Relaxed structures from a DFT study of interstitial H in amorphous Ga-Zn oxide (Ga:Zn = 5:1)

They can include metastable forms and reference structures, such as a clean host or a free molecule. Learned potentials proposed many of the starting structures, and made any amorphous part.

A periodic cell (Ga60HO102Zn12, charge -1), relaxed in HSE06:
175
Lattice="12.8622 0 0 0 12.8622 0 0 0 12.8622" pbc="T T T"
Ga 4.389 1.57 0.045
O 2.654 2.172 0.117
Ga 9.315 4.268 0.09
O 12.261 6.559 0.114
O 9.605 8.247 0.09
O 10.615 1.008 0.216
O 2.137 5.723 0.38
O 6.714 8.263 0.437
O 7.741 1.041 0.542
Ga 2.55 9.87 0.505
O 7.992 5.52 0.596
O 4.956 5.935 0.619
O 1.106 8.722 0.797
Ga 8.227 7.26 0.904
H 9.076 2.952 0.959
O 3.873 8.676 1.02
Ga 9.853 9.895 0.959
O 5.744 11.025 1.001
O 0.465 0.333 1.112
O 2.826 11.504 1.295
O 0.423 3.952 1.502
O 10.546 4.833 1.63
Ga 3.507 5.506 1.604
Ga 11.595 0.68 1.714
Ga 12.25 5.498 1.698
Ga 6.67 9.627 1.748
O 4.529 1.018 1.843
O 8.341 10.433 1.849
Ga 7.595 1.803 2.214
Zn 4.582 11.971 2.22
Zn 12.762 8.518 2.287
O 10.977 9.326 2.301
O 3.322 3.809 2.433
Ga 1.629 12.443 2.402
O 6.241 3.056 2.526
O 10.795 12.113 2.452
O 8.455 7.758 2.647
Ga 1.528 3.226 2.732
Ga 10.284 3.482 2.846
Ga 4.558 2.491 2.917
O 0.579 10.988 2.868
O 11.386 1.999 3.016
O 12.8 6.665 3.006
Zn 4.055 8.286 2.983
O 3.222 6.501 3.119
Zn 8.985 11.802 3.112
O 1.754 1.49 3.223
O 5.925 8.774 3.191
O 7.651 0.304 3.308
O 8.569 3.05 3.275
O 5.981 5.844 3.328
Ga 7.203 4.348 3.642
Ga 11.699 10.878 3.585
Ga 9.604 8.73 3.819
Ga 7.029 7.365 3.989
O 5.288 11.727 4.079
O 2.534 12.085 4.086
O 3.194 9.533 4.199
O 1.154 4.268 4.264
O 12.773 9.19 4.28
O 9.998 10.51 4.338
O 10.836 4.385 4.373
Ga 1.512 10.236 4.381
O 8.183 5.713 4.458
Ga 2.174 5.818 4.457
Ga 2.709 0.904 4.732
O 4.235 1.929 4.701
O 10.629 7.436 4.704
Ga 6.734 12.575 4.784
Zn 11.316 1.27 4.88
Ga 12.499 7.409 4.895
Ga 5.131 5.556 4.974
O 8.118 8.534 5.013
O 12.146 12.325 4.987
O 6.041 3.958 5.097
Ga 9.845 5.815 5.077
Ga 4.369 10.569 5.168
Ga 12.429 4.223 5.266
O 1.501 7.27 5.264
O 9.672 0.67 5.664
O 3.464 5.194 5.679
O 5.693 7.114 5.661
O 7.794 11.42 5.733
Zn 9.87 11.638 5.998
O 6.565 1.021 6.107
Ga 5.502 2.544 6.061
O 12.393 2.603 6.096
O 12.39 5.816 6.083
Ga 7.329 9.696 6.148
O 1.253 10.633 6.243
O 1.729 0.919 6.278
O 5.515 9.601 6.263
Ga 0.519 12.351 6.322
Ga 8.364 1.318 6.743
O 3.776 11.482 6.701
O 8.087 3.085 6.841
O 9.971 5.581 6.913
O 3.055 8.616 7.039
Ga 1.5 7.61 7.101
Ga 4.806 7.939 7.073
O 12.531 8.059 7.081
Ga 0.951 2.314 7.227
O 10.655 10.352 7.161
Ga 3.424 4.928 7.548
O 4.751 3.281 7.564
Ga 11.43 6.61 7.636
Zn 12.477 10.06 7.633
Ga 9.09 4.221 7.738
Ga 2.544 10.291 7.688
O 7.858 9.174 7.844
O 2.092 3.627 7.876
O 12.82 12.162 8.02
O 4.692 6.193 8.128
O 1.992 6.23 8.188
Ga 4.914 11.728 8.159
Ga 9.61 9.446 8.287
O 8.824 0.518 8.364
O 10.092 7.699 8.626
O 6.554 11.231 8.72
O 4.54 0.516 8.755
O 5.093 8.6 8.85
O 1.155 9.489 8.758
O 8.114 5.281 8.935
O 0.698 1.783 8.961
O 10.15 3.304 8.954
Ga 4.891 2.267 9.111
O 12.131 5.739 9.12
O 3.548 10.856 9.204
Ga 6.675 9.46 9.379
Ga 9.806 1.582 9.469
Zn 8.065 12.064 9.627
Ga 0.096 0.036 9.709
Ga 1.867 3.014 9.709
Ga 0.999 6.03 9.716
Ga 8.767 6.891 9.658
O 6.564 2.511 9.825
Ga 5.371 6.86 9.794
O 9.458 10.504 9.807
Ga 7.068 4.272 10.042
O 7.214 7.757 10.074
Zn 10.913 4.7 10.191
Zn 3.41 0.158 10.336
O 11.335 0.904 10.284
O 3.468 2.377 10.256
Ga 3.964 9.477 10.454
O 12.534 11.155 10.507
O 1.45 4.524 10.644
Ga 0.722 9.483 10.572
O 5.772 5.325 10.716
O 1.59 0.059 10.923
O 1.127 7.495 10.854
O 8.849 1.281 11.04
O 9.894 6.277 11.01
O 5.617 10.105 11.01
Ga 10.873 10.564 10.971
O 4.312 7.709 11.131
O 11.749 8.916 11.221
O 2.394 9.857 11.491
O 7.631 11.965 11.546
O 7.97 3.822 11.598
O 4.705 0.065 11.848
Ga 7.279 2.087 11.752
Ga 11.379 2.067 11.785
O 10.756 3.772 11.832
O 0.289 2.377 11.884
Ga 10.953 7.435 11.958
Ga 5.95 11.553 12.112
Ga 1.336 1.006 12.468
O 5.716 2.763 12.537
O 10.136 11.213 12.547
Ga 9.047 12.854 12.466
Zn 1.426 3.919 12.57
Zn 6.234 4.721 12.686
Ga 1.178 7.16 12.664
Ga 5.011 7.664 12.838

A periodic cell (Ga60HO102Zn12, charge -1), relaxed in r2SCAN:
175
Lattice="12.8622 0 0 0 12.8622 0 0 0 12.8622" pbc="T T T"
Ga 4.414 1.58 0.024
O 12.245 6.533 0.112
O 9.584 8.305 0.075
O 2.687 2.212 0.176
O 10.589 1.106 0.26
O 2.142 5.697 0.386
O 6.682 8.31 0.436
O 7.84 1.164 0.518
O 8.002 5.582 0.506
Ga 2.51 9.869 0.477
O 4.968 5.936 0.633
O 1.065 8.714 0.789
Ga 8.192 7.326 0.889
O 3.834 8.676 1.016
Ga 9.859 9.962 0.977
O 5.714 11.05 1.028
O 0.443 0.331 1.121
O 2.799 11.516 1.254
O 10.504 4.671 1.365
O 0.375 3.913 1.487
Ga 3.516 5.514 1.631
Ga 11.579 0.661 1.734
Ga 12.195 5.453 1.675
O 4.594 0.997 1.825
Ga 6.644 9.661 1.773
O 8.323 10.464 1.857
Ga 7.439 1.759 2.198
Zn 12.746 8.504 2.305
O 10.945 9.305 2.307
Zn 4.519 11.954 2.254
O 3.303 3.822 2.449
O 10.741 12.065 2.386
Ga 1.607 12.425 2.404
O 6.144 3.043 2.574
O 8.427 7.75 2.646
Ga 1.515 3.222 2.716
Ga 10.298 3.438 2.742
O 0.557 10.956 2.83
Ga 4.46 2.444 2.939
O 8.53 3.127 2.918
O 11.383 1.974 3.039
O 12.716 6.626 2.985
Zn 4.002 8.312 2.996
O 3.164 6.534 3.113
O 1.806 1.484 3.185
O 5.884 8.778 3.191
Zn 8.96 11.822 3.165
O 7.589 0.301 3.31
O 5.928 5.851 3.346
Ga 7.157 4.351 3.586
Ga 11.682 10.895 3.595
Ga 9.588 8.73 3.81
Ga 6.987 7.379 3.98
O 5.258 11.68 4.084
O 2.535 12.064 4.065
O 1.157 4.267 4.244
O 10.825 4.436 4.203
O 3.14 9.528 4.23
O 12.752 9.151 4.259
O 8.156 5.685 4.427
Ga 1.454 10.266 4.405
O 9.976 10.503 4.358
Ga 2.183 5.821 4.494
O 4.191 1.9 4.731
O 10.601 7.444 4.717
Ga 2.643 0.871 4.777
Ga 6.683 12.548 4.799
Zn 11.344 1.232 4.944
Ga 12.496 7.393 4.925
O 12.118 12.271 4.934
Ga 5.154 5.552 5.043
Ga 9.827 5.81 5.027
O 8.086 8.53 5.007
O 6.073 3.953 5.13
Ga 12.396 4.209 5.16
Ga 4.285 10.583 5.217
O 1.506 7.259 5.327
O 9.608 0.667 5.575
O 3.472 5.149 5.686
O 5.635 7.169 5.672
O 7.797 11.426 5.739
O 12.327 5.766 6.026
Zn 9.898 11.657 6
O 6.526 0.994 6.125
Ga 5.468 2.532 6.066
O 12.293 2.659 6.083
O 1.589 0.966 6.231
Ga 7.323 9.703 6.158
O 1.071 10.651 6.222
O 5.504 9.684 6.325
Ga 0.305 12.42 6.562
Ga 8.339 1.263 6.737
O 3.718 11.578 6.699
O 8.06 3.036 6.872
O 9.924 5.551 6.878
O 12.472 7.981 6.982
Ga 4.744 8.023 7.085
O 3.043 8.807 7.072
Ga 0.852 2.328 7.231
Ga 1.54 7.742 7.175
H 11.949 0.312 7.314
O 10.687 10.433 7.262
Zn 12.467 9.865 7.451
O 4.743 3.27 7.59
Ga 3.398 4.921 7.559
Ga 11.404 6.547 7.58
Ga 9.137 4.139 7.72
O 7.887 9.145 7.84
Ga 2.34 10.588 7.795
O 2.045 3.631 7.879
O 4.676 6.19 8.128
Ga 4.933 11.689 8.117
O 2 6.267 8.176
O 8.863 0.424 8.327
Ga 9.626 9.427 8.324
O 1.138 12.027 8.278
O 10.126 7.664 8.698
O 1.089 9.281 8.693
O 6.572 11.207 8.74
O 4.602 0.477 8.787
O 10.274 3.167 8.83
O 5.128 8.582 8.878
O 0.64 1.802 8.994
O 8.234 5.199 8.992
Ga 4.887 2.235 9.131
O 12.151 5.728 9.069
O 3.593 10.864 9.251
Ga 9.925 1.45 9.405
Ga 6.72 9.438 9.404
Ga 1.875 2.991 9.707
Ga 1.026 6.026 9.699
Ga 8.806 6.832 9.711
Zn 8.046 12.072 9.663
Ga 0.307 12.829 9.739
O 6.59 2.474 9.84
Ga 5.375 6.831 9.787
O 9.416 10.472 9.848
Ga 7.095 4.232 10.039
Zn 11.155 4.485 10.027
O 7.256 7.715 10.097
O 11.415 0.753 10.293
O 3.478 2.387 10.284
Zn 3.447 12.852 10.31
Ga 3.984 9.444 10.439
O 12.549 11.097 10.398
Ga 0.703 9.402 10.522
O 1.404 4.508 10.638
O 5.813 5.298 10.715
O 1.102 7.455 10.873
Ga 10.885 10.584 10.946
O 1.678 0.012 11.042
O 8.907 1.237 10.978
O 5.64 10.064 11.047
O 4.304 7.666 11.13
O 9.891 6.171 11.169
O 11.73 8.908 11.204
O 2.375 9.811 11.453
O 8.047 3.796 11.61
O 7.629 11.99 11.594
Ga 7.32 2.06 11.714
O 10.796 3.692 11.671
O 4.732 0.069 11.839
Ga 11.437 1.986 11.753
O 0.335 2.351 11.878
Ga 10.96 7.469 12.004
Ga 5.942 11.535 12.131
Ga 9.087 0.009 12.463
Ga 1.395 1.012 12.53
O 5.764 2.769 12.534
Ga 9.446 4.705 12.521
O 10.185 11.256 12.537
Zn 1.433 3.917 12.569
Zn 6.23 4.716 12.69
Ga 1.177 7.136 12.687
Ga 4.991 7.673 12.845

A periodic cell (Ga60HO102Zn12, charge -1), relaxed in HSE06:
175
Lattice="12.8622 0 0 0 12.8622 0 0 0 12.8622" pbc="T T T"
Ga 4.413 1.581 0.027
O 12.237 6.541 0.115
O 9.59 8.308 0.082
O 2.687 2.208 0.151
O 10.601 1.085 0.255
O 2.144 5.703 0.37
O 6.685 8.306 0.436
O 7.859 1.178 0.529
O 8.015 5.592 0.502
Ga 2.511 9.86 0.477
O 4.966 5.938 0.64
O 1.074 8.704 0.791
Ga 8.199 7.331 0.889
O 3.842 8.679 1.016
Ga 9.856 9.963 0.98
O 5.729 11.052 1.022
O 0.449 0.329 1.131
O 2.798 11.496 1.266
O 10.511 4.655 1.36
O 0.389 3.933 1.495
Ga 3.505 5.516 1.621
Ga 11.581 0.654 1.735
Ga 12.19 5.454 1.67
O 4.577 1.005 1.825
Ga 6.643 9.656 1.767
O 8.322 10.449 1.864
Ga 7.455 1.759 2.211
Zn 4.528 11.957 2.245
Zn 12.74 8.502 2.301
O 10.945 9.313 2.306
O 3.307 3.823 2.436
O 10.746 12.061 2.388
Ga 1.61 12.415 2.404
O 6.155 3.028 2.6
O 8.436 7.744 2.644
Ga 1.522 3.235 2.719
Ga 10.301 3.438 2.745
O 0.556 10.958 2.844
Ga 4.463 2.449 2.936
O 8.535 3.131 2.925
O 11.367 1.964 3.035
O 12.694 6.629 2.978
Zn 4.002 8.317 3
O 3.162 6.534 3.102
O 1.799 1.499 3.184
O 5.891 8.764 3.179
Zn 8.963 11.81 3.162
O 7.596 0.296 3.311
O 5.94 5.846 3.375
Ga 7.165 4.344 3.607
Ga 11.681 10.893 3.595
Ga 9.59 8.726 3.811
Ga 6.999 7.374 3.97
O 5.251 11.69 4.093
O 2.528 12.079 4.062
O 1.167 4.282 4.242
O 10.836 4.436 4.199
O 3.14 9.541 4.233
O 12.761 9.144 4.256
O 8.173 5.68 4.426
Ga 1.452 10.266 4.407
O 9.981 10.495 4.357
Ga 2.207 5.82 4.494
O 4.187 1.91 4.724
O 10.601 7.444 4.717
Ga 2.637 0.886 4.763
Ga 6.688 12.544 4.797
Ga 12.496 7.387 4.911
O 12.111 12.261 4.943
Zn 11.341 1.228 4.953
Ga 9.84 5.808 5.03
O 8.082 8.529 4.998
O 6.09 3.95 5.149
Ga 5.185 5.55 5.076
Ga 12.408 4.217 5.154
Ga 4.284 10.59 5.224
O 1.5 7.239 5.328
O 9.608 0.661 5.593
O 3.49 5.155 5.687
O 5.646 7.165 5.703
O 7.795 11.413 5.725
O 12.307 5.771 6.015
Zn 9.905 11.647 5.998
O 6.532 0.996 6.112
Ga 5.464 2.523 6.059
O 12.315 2.666 6.068
O 1.603 0.964 6.229
Ga 7.316 9.695 6.151
O 1.072 10.653 6.219
O 5.499 9.674 6.314
Ga 0.317 12.424 6.552
Ga 8.337 1.262 6.739
O 3.716 11.557 6.718
O 8.071 3.03 6.874
O 9.924 5.55 6.879
O 12.479 7.974 6.983
Ga 4.735 8.026 7.087
O 3.031 8.794 7.077
Ga 0.852 2.315 7.229
Ga 1.535 7.728 7.168
H 11.971 0.363 7.289
O 10.69 10.437 7.281
Zn 12.47 9.86 7.44
O 4.744 3.252 7.584
Ga 3.392 4.921 7.556
Ga 11.402 6.549 7.578
Ga 9.134 4.141 7.717
O 7.889 9.155 7.832
Ga 2.328 10.578 7.802
O 2.05 3.626 7.864
O 4.66 6.182 8.142
Ga 4.914 11.681 8.139
O 1.988 6.259 8.174
O 8.846 0.438 8.34
Ga 9.622 9.429 8.327
O 1.106 12.011 8.275
O 10.116 7.665 8.69
O 1.082 9.283 8.7
O 6.558 11.19 8.732
O 4.614 0.47 8.805
O 10.27 3.164 8.817
O 5.119 8.575 8.877
O 0.656 1.802 8.991
O 8.24 5.19 8.999
Ga 4.899 2.23 9.125
O 12.144 5.735 9.069
O 3.578 10.854 9.258
Ga 9.918 1.455 9.406
Ga 6.71 9.426 9.387
Zn 8.034 12.058 9.647
Ga 1.888 2.997 9.686
Ga 1.018 6.024 9.698
Ga 8.805 6.829 9.704
Ga 0.3 12.83 9.739
Ga 5.368 6.828 9.788
O 6.588 2.483 9.852
O 9.419 10.471 9.851
Ga 7.097 4.234 10.047
Zn 11.154 4.469 10.008
O 7.253 7.711 10.072
Zn 3.442 0.02 10.326
O 11.418 0.772 10.281
O 3.483 2.388 10.263
Ga 3.985 9.447 10.447
O 12.545 11.102 10.42
Ga 0.699 9.408 10.523
O 1.398 4.499 10.622
O 5.82 5.304 10.715
O 1.09 7.451 10.871
O 1.664 0.029 11.041
O 8.928 1.268 10.994
O 5.641 10.073 11.039
Ga 10.881 10.583 10.952
O 4.319 7.675 11.135
O 9.884 6.185 11.17
O 11.727 8.911 11.205
O 2.372 9.799 11.457
O 8.038 3.806 11.621
O 7.609 12.044 11.577
Ga 7.329 2.068 11.725
O 10.782 3.695 11.66
Ga 11.419 1.989 11.753
O 4.718 0.064 11.856
O 0.31 2.354 11.908
Ga 10.957 7.474 12.002
Ga 5.941 11.541 12.124
Ga 9.085 0.021 12.457
Ga 1.379 1.02 12.533
O 5.769 2.761 12.541
Ga 9.448 4.712 12.516
O 10.157 11.251 12.532
Zn 1.435 3.914 12.561
Zn 6.231 4.721 12.688
Ga 1.168 7.135 12.682
Ga 4.994 7.671 12.851
